Relaxed surfaces of Nb6Ni16As4Ge3 (R-3m)

Miller indices refer to the conventional cell with roughly a = 8.0 Å, c = 19.7 Å. A slab's termination, or an adsorbate's site, needn't be the most stable one. Unless it was free, the lattice is the bulk crystal's, which may come from another functional.

A (11-26) slab (20 As, 15 Ge, 30 Nb and 80 Ni atoms), relaxed in r2SCAN with the first 55 atoms held:
145
Lattice="11.3544 0 0 5.6659 12.7048 0 0 0 27.9607" pbc="T T F"
Nb 9.125 2.568 11.938
Ni 9.488 11.046 11.912
Ni 13.291 11.035 11.945
Nb 2.32 2.557 11.971
As 5.722 2.562 11.954
Ni 3.819 6.794 11.964
Ni 7.623 6.783 11.997
Ge 8.555 8.915 11.954
As 14.233 8.915 11.954
Ni 4.405 4.322 12.548
Ni 7.04 4.327 12.533
Nb 11.383 9.156 12.464
Ni 7.043 10.78 12.713
Ni 15.765 10.776 12.725
Ni 9.476 5.129 12.823
Ni 13.324 5.138 12.797
Nb 11.416 0.522 12.96
Ge 2.889 0.023 13.223
As 8.567 0.023 13.223
As 5.722 6.375 13.223
Ge 11.4 6.375 13.223
Nb 11.383 12.229 13.486
Ni 9.476 7.612 13.649
Ni 13.324 7.621 13.623
Ni 4.401 1.971 13.732
Ni 7.034 1.975 13.721
Ni 4.405 8.423 13.913
Ni 7.04 8.428 13.898
Nb 11.416 3.594 13.982
Ni 3.822 5.967 14.449
Ni 1.957 1.704 14.534
Ni 9.508 1.715 14.501
Ge 2.889 3.836 14.491
As 8.567 3.836 14.491
Ni 7.625 5.956 14.482
As 5.722 10.188 14.491
Nb 9.125 10.194 14.475
Nb 13.675 10.183 14.508
Nb 5.717 4.078 15.001
Ni 15.759 11.948 15.085
Ni 7.04 11.953 15.07
Ni 7.658 0.059 15.334
Ni 10.099 5.697 15.262
Ni 12.732 5.701 15.25
Ni 3.81 0.05 15.36
Nb 11.416 8.147 15.497
Ge 5.734 1.296 15.76
As 11.411 1.296 15.76
As 8.567 7.649 15.76
Ge 14.244 7.649 15.76
Nb 5.717 7.15 16.023
Ni 3.81 2.533 16.186
Ni 7.658 2.542 16.16
Ni 4.401 9.597 16.269
Ni 7.034 9.601 16.258
Ge 5.714 3.8 8.179
As 11.398 3.872 8.228
As 8.36 10.047 8.161
Ge 14.4 10.084 8.189
Nb 5.705 6.964 8.306
Nb 5.729 9.75 8.505
Ni 3.758 5.16 8.586
Ni 7.675 5.168 8.584
Ni 6.923 12.111 8.774
Ni 15.804 12.083 8.788
Ni 10.105 5.774 8.995
Ni 12.689 5.764 9.005
Nb 5.707 1.16 9.142
As 11.401 7.692 9.144
As 2.871 1.272 9.177
Ge 8.59 1.277 9.233
Ni 1.95 3.343 9.393
Ni 9.508 3.361 9.399
Ni 9.426 11.856 9.437
Ni 13.331 11.882 9.382
Nb 8.06 7.64 9.472
Nb 14.718 7.603 9.492
Nb 11.411 1.469 9.803
Ni 12.732 9.422 9.933
Ni 10.069 9.398 10.012
Ni 7.081 3.104 10.125
Ni 4.376 3.125 10.153
Ni 7.681 10.278 10.35
Nb 5.724 5.577 10.438
Ni 15.102 10.261 10.369
As 11.398 11.383 10.554
As 2.865 5.055 10.696
Ge 8.574 5.075 10.7
Ge 5.717 11.447 10.751
Nb 11.393 4.535 11.019
Ni 1.964 0.098 11.095
Ni 9.487 0.059 11.125
Ni 10.112 7.091 11.168
Ni 12.633 7.114 11.161
Nb 5.731 8.595 11.159
Ni 4.397 0.785 11.341
Ni 7.041 0.78 11.322
Ni 10.09 3.376 16.416
Ni 12.787 3.388 16.426
Nb 11.412 11.197 16.492
Ni 9.477 0.937 17.016
Ni 2.045 0.988 17.039
Nb 3.506 5.073 17.025
Nb 7.918 5.114 17.034
Ni 9.547 9.335 17.022
Ni 13.244 9.336 17.033
As 8.517 11.426 16.967
Ge 14.28 11.428 16.987
As 11.416 5.07 17.241
Ni 10.032 6.858 17.625
Ni 12.773 6.873 17.599
Nb 5.742 11.784 17.613
Ni 7.012 0.558 17.745
Ni 4.478 0.602 17.764
Ni 3.82 7.662 17.846
Ni 7.632 7.68 17.834
Nb 5.668 3.02 17.94
Ge 5.719 9.033 18.177
Ge 8.52 2.641 18.325
Nb 11.523 2.21 18.465
As 11.391 8.842 18.455
Ni 9.78 4.536 18.812
Ni 13.092 4.495 18.768
Ni 10.11 10.963 18.838
Ni 12.677 10.968 18.845
Ni 7.737 10.289 18.915
Ni 15.068 10.302 18.943
Nb 5.716 6.273 19.001
Nb 2.476 0.114 19.31
Nb 9.002 0.047 19.376
Ni 4.19 4.275 19.44
Ni 9.315 8.544 19.402
Ni 13.476 8.57 19.385
Ni 7.199 4.32 19.502
As 2.973 6.409 19.656
Ge 8.482 6.366 19.659
Ni 4.421 1.899 19.849
Ni 6.98 1.89 19.902
As 11.381 12.639 19.863
As 2.261 2.657 20.058
Ni 4.526 8.317 20.13
Ni 6.95 8.287 20.105
Ni 11.359 0.427 20.158
Ni 9.759 2.261 20.264
Nb 5.73 10.677 20.278

A (01-12) slab (8 As, 6 Ge, 12 Nb and 32 Ni atoms), relaxed in r2SCAN:
58
Lattice="8.0208 0 0 0 8.0368 0 0 0 26.1344" pbc="T T F"
As 1.981 1.912 7.563
Ge 6.071 1.919 7.569
Ni 0.016 2.932 8.155
Ni 2.68 7.835 8.327
Ni 5.421 7.813 8.329
Ni 7.952 5.616 8.439
Nb 0.036 0.203 8.656
Ni 4.043 2.045 8.835
Ni 5.965 4.011 8.926
Ni 2.05 4.083 8.938
Ni 4.021 5.955 9.013
As 4.011 3.973 10.12
As 4.029 0.046 10.176
Ge 0 4.01 10.186
Nb 1.646 6.398 10.219
Nb 6.389 6.402 10.24
Nb 1.641 1.649 10.258
Nb 6.414 1.62 10.286
Ni 4.012 2.201 11.595
Ni 2.185 4.026 11.603
Ni 5.838 4.032 11.596
Ni 4.018 5.8 11.652
Ni 0.004 2.733 12.113
Ni 0 5.304 12.117
Ni 2.752 8.01 12.102
Ni 5.289 8.012 12.119
Nb 0.023 8.022 12.35
Ge 2.015 1.996 13.058
As 6.021 2.002 13.05
Ge 2.011 6.015 13.076
As 6.026 6.02 13.084
Nb 4.003 4.003 13.784
Ni 4.026 1.286 14.018
Ni 1.275 3.992 14.033
Ni 6.758 3.994 14.016
Ni 4.022 6.751 14.021
Ni 1.841 0.008 14.531
Ni 6.209 0.014 14.538
Ni 0.008 1.781 14.483
Ni 0.014 6.219 14.539
Nb 5.633 5.639 15.848
Nb 2.38 2.379 15.916
Nb 5.658 2.383 15.895
Nb 2.386 5.667 15.876
Ge 4.026 8.028 15.948
As 8.018 4.064 15.958
As 0.015 7.991 16.014
Ni 0.005 1.937 17.121
Ni 1.977 0.064 17.197
Ni 6.082 8.03 17.208
Ni 8.005 6.064 17.3
Nb 3.99 4.222 17.478
Ni 4.096 1.597 17.695
Ni 1.347 3.817 17.808
Ni 6.626 3.794 17.806
Ni 4.01 6.95 17.98
As 2.046 5.931 18.571
Ge 5.976 5.937 18.566

A (0001) slab (16 As, 12 Ge, 24 Nb and 64 Ni atoms), relaxed in r2SCAN with the first 38 atoms held:
116
Lattice="8.0368 0 0 0 13.9201 0 0 0 27.8649" pbc="T T F"
Ni 0 0 12.405
Ni 4.018 6.96 12.405
Ni 4.018 0.809 12.547
Ni 2.71 3.075 12.547
Ni 5.327 3.075 12.547
Ni 0 7.769 12.547
Ni 1.308 10.036 12.547
Ni 6.728 10.036 12.547
Nb 0 2.771 12.723
Nb 1.619 5.575 12.723
Nb 6.418 5.575 12.723
Nb 4.018 9.731 12.723
Nb 2.399 12.535 12.723
Nb 5.637 12.535 12.723
Ni 1.857 1.072 13.932
Ni 6.18 1.072 13.932
Ni 4.018 4.816 13.932
Ni 2.161 8.032 13.932
Ni 5.876 8.032 13.932
Ni 0 11.776 13.932
As 0 0 14.698
As 4.018 0 14.698
Ni 4.018 2.32 14.686
As 2.009 3.48 14.698
As 6.028 3.48 14.698
Ni 0 4.64 14.71
As 0 6.96 14.698
As 4.018 6.96 14.698
Ni 0 9.28 14.686
As 2.009 10.44 14.698
As 6.028 10.44 14.698
Ni 4.018 11.6 14.71
Ni 0 2.144 15.464
Ni 2.161 5.888 15.464
Ni 5.876 5.888 15.464
Ni 4.018 9.105 15.464
Ni 1.857 12.848 15.464
Ni 6.18 12.848 15.464
Ni 4.018 0.002 7.763
Ni 2.037 3.468 7.765
Ni 6 3.468 7.765
As 4.018 2.311 7.902
As 0 2.323 8.063
As 1.997 5.839 8.133
As 6.04 5.839 8.133
As 0 9.265 8.078
As 1.999 12.703 8.14
As 6.038 12.703 8.14
As 4.018 9.275 8.197
Ni 0 -0.001 8.298
Ni 4.018 6.956 8.301
Ni 0 4.7 8.374
Ni 4.018 11.55 8.398
Ni 2.159 1.226 8.956
Ni 5.877 1.226 8.956
Ni 4.018 4.487 8.961
Ni 1.885 8.2 8.975
Ni 6.152 8.2 8.975
Ni 0 11.44 8.955
Nb 0 6.611 10.063
Nb 2.325 10.616 10.067
Nb 5.712 10.616 10.067
Nb 1.593 3.731 10.21
Nb 6.443 3.731 10.21
Nb 4.018 13.432 10.213
Ni 0 1.556 10.296
Ni 4.018 2.321 10.34
Ni 1.336 13.158 10.342
Ni 6.7 13.158 10.342
Ni 2.685 6.183 10.352
Ni 5.352 6.183 10.352
Ni 4.018 8.482 10.38
Ni 0 9.283 10.39
Ge 2.018 1.175 11.415
Ge 6.018 1.175 11.415
Ge 4.018 4.616 11.425
Ge 2.004 8.12 11.446
Ge 6.033 8.12 11.446
Ge 0 11.602 11.434
Nb 2.385 1.353 16.658
Nb 5.652 1.353 16.658
Nb 1.617 8.408 16.733
Nb 6.419 8.408 16.733
Nb 0 11.258 16.686
Ni 1.279 3.905 16.828
Ni 6.758 3.905 16.828
Ni 2.718 10.898 16.831
Ni 5.319 10.898 16.831
Ni 4.018 13.071 16.825
Nb 4.018 3.941 16.929
Ni 0 6.189 16.866
Ni 4.018 7.009 17.023
Ni 0 13.892 17.058
Ge 0 2.287 17.902
Ge 2.122 5.827 17.887
Ge 5.915 5.827 17.887
Ge 4.018 9.238 18.126
Ge 2.105 12.823 18.261
Ge 5.931 12.823 18.261
Nb 4.018 1.028 18.772
Ni 0 4.67 18.84
Ni 4.018 11.524 18.795
Nb 1.456 9.995 18.887
Nb 6.581 9.995 18.887
Ni 0 12.279 19.056
Ni 1.314 0.909 19.202
Ni 6.723 0.909 19.202
Nb 2.37 3.36 19.175
Nb 5.666 3.36 19.175
Nb 0 7.299 19.163
Ni 2.616 7.664 19.247
Ni 5.42 7.664 19.247
Ni 4.018 5.434 19.358
Ni 0 2.774 20.231
Ni 1.662 5.631 20.234
Ni 6.375 5.631 20.234

A (12-32) slab (20 As, 15 Ge, 30 Nb and 80 Ni atoms), relaxed in r2SCAN with the first 49 atoms held:
145
Lattice="11.3544 0 0 -5.6433 12.6845 0 0 0 27.2435" pbc="T T F"
Nb 5.705 6.08 11.701
Ni -1.278 10.919 11.791
Ni 1.355 10.907 11.795
Ni -1.306 4.496 11.978
Ni 1.329 4.481 11.983
Ni -3.752 10.139 12.052
Ni 3.799 10.106 12.063
Nb 0.017 2.029 12.231
Ge 2.844 2.538 12.472
As 8.521 2.538 12.472
Ge 0.023 8.881 12.472
As 5.7 8.881 12.472
Nb 5.672 3.048 12.713
Ni 3.797 7.622 12.892
Ni 7.601 7.655 12.881
Ni 4.36 0.596 12.96
Ni 6.995 0.581 12.965
Ni -1.31 6.854 13.149
Ni 1.323 6.842 13.153
Nb 5.694 11.681 13.243
As 0.011 5.077 13.742
Nb 3.414 5.06 13.748
Nb 7.963 5.093 13.737
Ni -1.902 9.308 13.709
Ni 1.947 9.282 13.717
As -2.81 11.419 13.742
Ge 2.867 11.419 13.742
Ni 1.924 0.845 13.776
Ni 9.43 0.872 13.767
Nb 0.039 11.157 14.241
Ni -1.3 3.311 14.332
Ni 1.332 3.3 14.336
Ni 4.382 9.573 14.519
Ni 7.017 9.558 14.524
Ni 3.776 2.498 14.604
Ni 7.58 2.532 14.592
Nb 5.705 7.106 14.772
Ge 0 1.273 15.013
As 5.677 1.273 15.013
Ge -2.822 7.615 15.013
As 2.856 7.615 15.013
Nb 0.006 8.125 15.254
Ni 3.774 0.014 15.433
Ni 7.578 0.048 15.422
Ni -1.306 5.673 15.501
Ni 1.329 5.658 15.506
Ni -4.343 11.919 15.694
Ni 4.379 11.931 15.69
Nb 5.672 4.074 15.784
As 2.607 5.281 7.457
Ge 8.759 5.254 7.458
Ge 5.71 11.371 7.489
As 0.048 11.471 7.497
Ni 1.93 10.042 7.87
Ni -1.862 10.086 7.893
Ni -1.213 3.294 8.019
Ni 1.246 3.275 8.029
Nb 0.006 6.012 8.056
Ni 4.412 9.512 8.243
Ni 7 9.515 8.274
Ge 2.799 1.345 8.431
As 8.597 1.361 8.42
Nb 5.688 1.454 8.402
As 5.716 7.582 8.384
Ni 3.739 3.431 8.617
Ni 7.661 3.439 8.64
Ni -3.765 11.945 8.629
Ni 3.814 11.95 8.611
Nb 2.411 7.642 8.782
Nb -2.361 7.655 8.779
Nb 0.018 1.119 9.061
Ni 7.054 5.874 9.239
Ni 4.368 5.884 9.252
Ni 1.391 12.14 9.411
Ni -1.326 12.183 9.383
Nb 0.042 9.578 9.558
Ni -1.963 4.999 9.658
Ni 2.012 5.012 9.661
Ge 5.695 3.89 9.775
As -2.835 10.25 9.942
Ge 2.891 10.231 9.94
As 0.014 3.862 9.955
Nb 5.683 10.758 10.308
Ni 1.918 2.535 10.355
Ni 9.45 2.51 10.357
Ni 4.433 8.181 10.398
Ni 6.954 8.159 10.415
Ni 4.361 1.802 10.556
Ni 6.992 1.796 10.557
Nb 0.008 6.64 10.605
As 5.678 0.005 11.195
Nb 9.079 0.027 11.164
Nb 2.279 0.056 11.153
Ni 3.831 4.216 11.197
Ni 7.556 4.204 11.203
Ge 8.518 6.354 11.244
Ni -1.924 8.51 11.209
Ni 1.966 8.488 11.222
As 2.865 6.346 11.255
Ni 9.337 1.643 16.227
As 8.569 3.86 16.238
Ni 2.018 1.604 16.253
Ge 2.799 3.836 16.258
Ni 3.8 5.939 16.286
Ni 7.582 5.939 16.32
Nb -2.239 10.147 16.331
Nb 2.298 10.141 16.316
As 5.695 10.193 16.346
Nb 0.005 3.459 16.847
Ni 4.386 8.383 16.846
Ni 7.043 8.406 16.864
Ni 4.445 2.028 17.022
Ni 6.921 1.981 17.033
Ni -1.862 7.585 17.116
Ni 1.91 7.595 17.101
Nb 0.053 12.164 17.183
As 0.012 6.077 17.619
Ge 2.895 12.567 17.644
Nb -0.026 0.536 17.684
Ge 5.686 6.272 17.686
As -2.876 12.564 17.722
Ni 6.98 4.292 18.146
Ni 4.357 4.309 18.151
Ni -2.002 5.03 18.162
Ni 2.004 5.01 18.177
Nb 0.021 8.965 18.211
Ni -4.327 10.729 18.192
Ni 4.368 10.735 18.176
Nb 2.374 2.505 18.619
Nb 8.954 2.52 18.604
Ni 3.661 6.777 18.672
Ni 7.701 6.796 18.707
Ni -1.425 10.875 18.766
Ni 1.522 10.889 18.775
Nb 5.702 8.663 18.974
Ge -2.807 8.939 19.015
As 2.852 8.919 19.036
Ni 4.494 0.604 19.084
As 5.675 2.623 19.132
Ni 6.969 0.645 19.172
Ni -1.239 7.082 19.382
Ni 1.241 7.085 19.373
Nb 0.001 2.986 19.451
Ni 9.917 0.448 19.636
Ni 1.13 0.483 19.705

A (11-26) slab (20 As, 15 Ge, 30 Nb and 80 Ni atoms), relaxed in r2SCAN with the first 49 atoms held:
145
Lattice="11.3544 0 0 5.6659 12.7048 0 0 0 27.2016" pbc="T T F"
Nb 5.672 1.515 11.705
Ni 4.36 9.386 11.789
Ni 6.995 9.391 11.774
Ni 10.054 3.135 11.966
Ni 12.687 3.138 11.954
Ni 13.279 10.202 12.038
Ni 9.43 10.193 12.064
Nb 11.371 5.585 12.201
Ge 2.844 5.086 12.464
As 8.521 5.086 12.464
As 5.677 11.439 12.464
Ge 11.354 11.439 12.464
Nb 5.672 4.588 12.727
Ni 9.43 12.676 12.89
Ni 13.279 12.685 12.864
Ni 4.356 7.034 12.973
Ni 6.989 7.038 12.962
Ni 1.329 0.787 13.139
Ni 10.048 0.782 13.154
Nb 11.371 8.658 13.223
Nb 7.963 2.542 13.749
As 11.366 2.547 13.732
Nb 3.414 2.553 13.716
Ni 9.463 6.779 13.742
As 8.521 8.899 13.732
Ge 14.199 8.899 13.732
Ni 7.58 11.02 13.723
Ni 15.131 11.031 13.69
Ni 13.267 6.768 13.775
Nb 5.672 9.141 14.242
Ni 10.048 4.307 14.326
Ni 12.683 4.312 14.311
Ni 10.054 10.76 14.503
Ni 12.687 10.764 14.491
Ni 3.764 5.114 14.601
Ni 7.613 5.123 14.574
Nb 5.705 0.506 14.738
As 2.856 0.008 15.001
Ge 8.533 0.008 15.001
Ge 5.689 6.36 15.001
As 11.366 6.36 15.001
Nb 5.672 12.214 15.264
Ni 3.764 7.597 15.427
Ni 7.613 7.606 15.401
Ni 1.323 1.959 15.498
Ni 10.045 1.956 15.51
Ni 10.048 8.408 15.69
Ni 12.683 8.413 15.675
Nb 5.705 3.579 15.76
As 2.587 2.325 7.442
Ge 8.737 2.383 7.452
Ge 5.674 8.779 7.458
As 11.358 8.932 7.468
Ni 7.543 10.264 7.881
Ni 15.175 10.284 7.894
Nb 11.341 1.626 8.041
Ni 12.55 4.335 8.018
Ni 10.091 4.353 8.04
Ni 10.056 10.805 8.256
Ni 12.656 10.793 8.273
As 5.693 0.02 8.383
Nb 5.647 6.198 8.375
As 2.798 6.264 8.396
Ge 8.555 6.282 8.451
Ni 7.621 4.195 8.6
Ni 9.448 8.376 8.582
Ni 13.284 8.359 8.575
Ni 3.691 4.164 8.68
Nb 8.074 12.676 8.769
Nb 14.628 12.684 8.782
Nb 11.375 6.519 9.034
Ni 7.02 1.738 9.207
Ni 4.343 1.711 9.265
Ni 7.037 8.147 9.38
Ni 4.332 8.185 9.408
Nb 5.695 10.721 9.536
Ni 1.984 2.605 9.641
Ni 9.351 2.618 9.659
As 5.679 3.723 9.744
Ge 8.548 10.076 9.937
As 14.158 10.066 9.929
Ge 11.354 3.768 9.964
Ni 13.263 5.125 10.333
Nb 11.35 9.478 10.289
Ni 9.445 5.098 10.363
Ni 10.069 12.132 10.413
Ni 12.59 12.152 10.406
Ni 7 5.833 10.54
Nb 11.36 0.986 10.589
Ni 4.34 5.847 10.573
Nb 9.094 7.59 11.138
Ge 2.861 1.265 11.239
As 8.501 1.274 11.242
Ni 3.839 3.413 11.19
Ni 7.524 3.417 11.201
As 5.68 7.615 11.188
Nb 13.624 7.587 11.161
Ni 7.596 11.819 11.211
Ni 15.099 11.82 11.193
As 2.811 3.788 16.223
Ge 8.57 3.784 16.23
Ni 3.831 1.699 16.283
Ni 7.539 1.689 16.289
Ni 9.416 5.998 16.259
Ni 13.349 6.015 16.251
Nb 14.785 10.15 16.315
Nb 7.914 10.199 16.324
As 11.351 10.151 16.314
Ni 10.008 11.931 16.835
Ni 12.686 11.949 16.796
Nb 11.381 4.114 16.857
Ni 4.464 5.617 17.007
Ni 6.974 5.641 17.007
Ni 1.943 0.021 17.101
Ni 15.117 12.661 17.122
Nb 5.682 8.121 17.174
Ge 11.358 1.359 17.417
Ge 8.528 7.768 17.581
As 5.686 1.403 17.74
Nb 11.382 7.227 17.737
As 14.075 7.714 17.794
Ni 2.043 2.593 18.148
Ni 4.374 3.366 18.148
Ni 7.008 3.359 18.129
Ni 12.717 9.654 18.093
Ni 9.343 2.583 18.155
Ni 10.029 9.614 18.174
Nb 5.712 11.355 18.285
Nb 2.348 5.085 18.591
Nb 8.978 5.106 18.61
Ni 3.676 0.829 18.693
Ni 7.713 0.808 18.659
Ni 4.261 9.402 18.751
Ni 7.182 9.384 18.772
Nb 11.363 11.679 18.923
Ge 8.5 11.387 19.029
As 14.241 11.381 19.044
Ni 7.015 6.948 19.15
Ni 4.514 6.98 19.067
As 5.708 5.002 19.153
Ni 10.15 0.648 19.391
Ni 1.263 0.659 19.365
Ni 11.33 5.429 19.39
Nb 11.368 2.985 19.525
Ni 9.731 7.293 19.566
